Relaxed structures: Pnnm OsP2(101) on C2/m Ga2O3(100)

1 cell of OsP2(101) on 2 of Ga2O3(100), with [010] along [001]; the film is strained by +3.5% and −1.5% in the plane and +0.1% along its normal. The learned potential PET-MAD placed the film on the substrate, for up to three pairs of terminations. DFT then relaxed up to 6 Å on each side of the interface, with the rest of the substrate held and the rest of the film rigid, and the same atoms of each slab alone.

The interface (32 Ga, 48 O, 18 Os and 36 P atoms), relaxed in r2SCAN+rVV10:
134
Lattice="0 5.807 0 -6.0793 0 0 0 0 60.48" pbc="T T F"
O -4.562 1.219 7.803
O -1.522 1.219 7.803
O -4.56 4.522 7.822
O -1.52 4.522 7.822
Ga -3.042 5.777 8.08
Ga -0.002 5.777 8.08
Ga -4.56 2.866 8.681
Ga -1.52 2.866 8.681
O -3.04 2.854 9.743
O 0 2.854 9.743
O -3.04 5.8 9.971
O 0 5.8 9.971
Ga -4.559 5.769 10.986
Ga -1.52 5.769 10.986
Ga -3.042 2.958 11.692
Ga -0.002 2.958 11.692
O -4.561 4.153 11.827
O -1.522 4.153 11.827
O -4.561 1.573 11.896
O -1.521 1.573 11.896
O -3.04 2.749 13.715
O 0 2.749 13.715
O -3.04 0.141 13.803
O 0 0.141 13.803
Ga -4.559 1.353 13.883
Ga -1.52 1.353 13.883
Ga -3.04 4.341 14.691
Ga 0 4.341 14.691
O -4.559 4.299 15.73
O -1.52 4.299 15.73
O -4.559 1.485 15.813
O -1.52 1.485 15.813
Ga -3.04 1.442 16.852
Ga 0 1.442 16.852
Ga -4.559 4.431 17.66
Ga -1.52 4.431 17.66
O -3.04 5.643 17.74
O 0 5.643 17.74
O -3.04 3.035 17.828
O 0 3.035 17.828
O -4.559 1.599 19.745
O -1.52 1.599 19.745
O -4.559 4.206 19.657
O -1.52 4.206 19.657
Ga -3.04 2.811 19.825
Ga 0 2.811 19.825
Ga -4.559 5.799 20.632
Ga -1.52 5.799 20.632
O -3.04 5.756 21.671
O 0 5.756 21.671
O -3.04 2.943 21.755
O 0 2.943 21.755
Ga -4.559 2.9 22.794
Ga -1.52 2.9 22.794
Ga -3.04 0.081 23.601
Ga 0 0.081 23.601
O -4.559 1.293 23.681
O -1.52 1.293 23.681
O -4.559 4.492 23.769
O -1.52 4.492 23.769
O -3.041 5.663 25.591
O -0.001 5.668 25.593
O -3.042 3.074 25.675
O -0.001 3.076 25.665
Ga -4.561 4.276 25.77
Ga -1.521 4.275 25.77
Ga -3.044 1.458 26.527
Ga -0.003 1.469 26.526
O -4.563 1.429 27.554
O -1.523 1.432 27.55
O -4.564 4.389 27.714
O -1.52 4.389 27.714
Ga -3.043 4.362 28.756
Ga -0.003 4.385 28.765
Ga -4.562 1.46 29.464
Ga -1.525 1.47 29.459
O -3.039 0.204 29.619
O -0.004 2.715 29.579
O -0.01 0.194 29.735
O -3.046 2.73 29.686
P -5.53 3.65 31.945
P -2.497 5.077 31.949
Os -3.315 2.98 32.24
Os -0.269 5.754 32.228
P -4.091 0.759 32.519
P -1.051 2.167 32.511
P -4.045 3.642 34.319
P -1.007 5.09 34.313
Os -4.81 0.024 34.708
Os -1.767 2.902 34.709
P -2.543 0.742 35.124
P -5.583 2.184 35.124
P -2.557 3.638 36.829
P -5.595 5.093 36.829
Os -3.315 0.01 37.241
Os -0.276 2.914 37.242
P -1.037 0.736 37.652
P -4.078 2.188 37.653
P -1.042 3.638 39.373
P -4.08 5.093 39.372
Os -1.8 0.01 39.784
Os -4.84 2.914 39.785
P -5.602 0.736 40.196
P -2.563 2.188 40.197
P -5.606 3.638 41.917
P -2.565 5.093 41.916
Os -0.285 0.01 42.328
Os -3.325 2.914 42.329
P -4.087 0.736 42.739
P -1.048 2.188 42.74
P -4.091 3.638 44.46
P -1.05 5.093 44.459
Os -4.85 0.01 44.871
Os -1.811 2.914 44.873
P -2.572 0.736 45.283
P -5.613 2.188 45.284
P -2.576 3.638 47.004
P -5.614 5.093 47.003
Os -3.335 0.01 47.415
Os -0.296 2.914 47.416
P -1.057 0.736 47.827
P -4.098 2.188 47.828
P -1.067 3.64 49.524
P -4.11 5.094 49.523
Os -1.851 0.003 49.916
Os -4.888 2.923 49.916
P -5.654 0.732 50.328
P -2.612 2.195 50.329
P -5.577 3.645 52.234
P -2.538 5.096 52.236
Os -0.272 0.082 52.355
Os -3.31 2.852 52.354
P -4.145 0.764 52.738
P -1.108 2.169 52.741

The strained slab of Pnnm OsP2(101) alone (18 Os and 36 P atoms), relaxed in r2SCAN+rVV10:
54
Lattice="0 5.807 0 -6.0793 0 0 0 0 34.56" pbc="T T F"
P -5.632 3.666 6.835
P -2.593 5.081 6.834
Os -3.428 2.998 7.216
Os -0.388 5.749 7.216
P -4.203 0.767 7.416
P -1.163 2.172 7.417
P -4.103 3.657 9.276
P -1.064 5.089 9.276
Os -4.861 0.033 9.668
Os -1.821 2.906 9.668
P -2.606 0.744 10.068
P -5.646 2.195 10.068
P -2.614 3.645 11.783
P -5.652 5.101 11.782
Os -3.373 0.018 12.194
Os -0.334 2.921 12.195
P -1.095 0.743 12.605
P -4.136 2.195 12.606
P -1.099 3.645 14.326
P -4.137 5.101 14.326
Os -1.858 0.018 14.737
Os -4.898 2.921 14.738
P -5.659 0.743 15.149
P -2.621 2.195 15.15
P -5.664 3.645 16.87
P -2.622 5.101 16.869
Os -0.343 0.018 17.281
Os -3.383 2.921 17.282
P -4.144 0.743 17.693
P -1.106 2.195 17.694
P -4.149 3.645 19.413
P -1.107 5.101 19.413
Os -4.907 0.018 19.825
Os -1.868 2.921 19.826
P -2.629 0.743 20.236
P -5.67 2.195 20.237
P -2.634 3.645 21.957
P -5.672 5.101 21.957
Os -3.392 0.018 22.368
Os -0.353 2.921 22.369
P -1.114 0.743 22.78
P -4.155 2.195 22.781
P -1.125 3.647 24.477
P -4.168 5.101 24.476
Os -1.909 0.01 24.87
Os -4.945 2.93 24.869
P -5.711 0.739 25.281
P -2.669 2.202 25.282
P -5.635 3.652 27.187
P -2.595 5.103 27.19
Os -0.329 0.09 27.308
Os -3.368 2.86 27.308
P -4.203 0.771 27.691
P -1.165 2.176 27.694
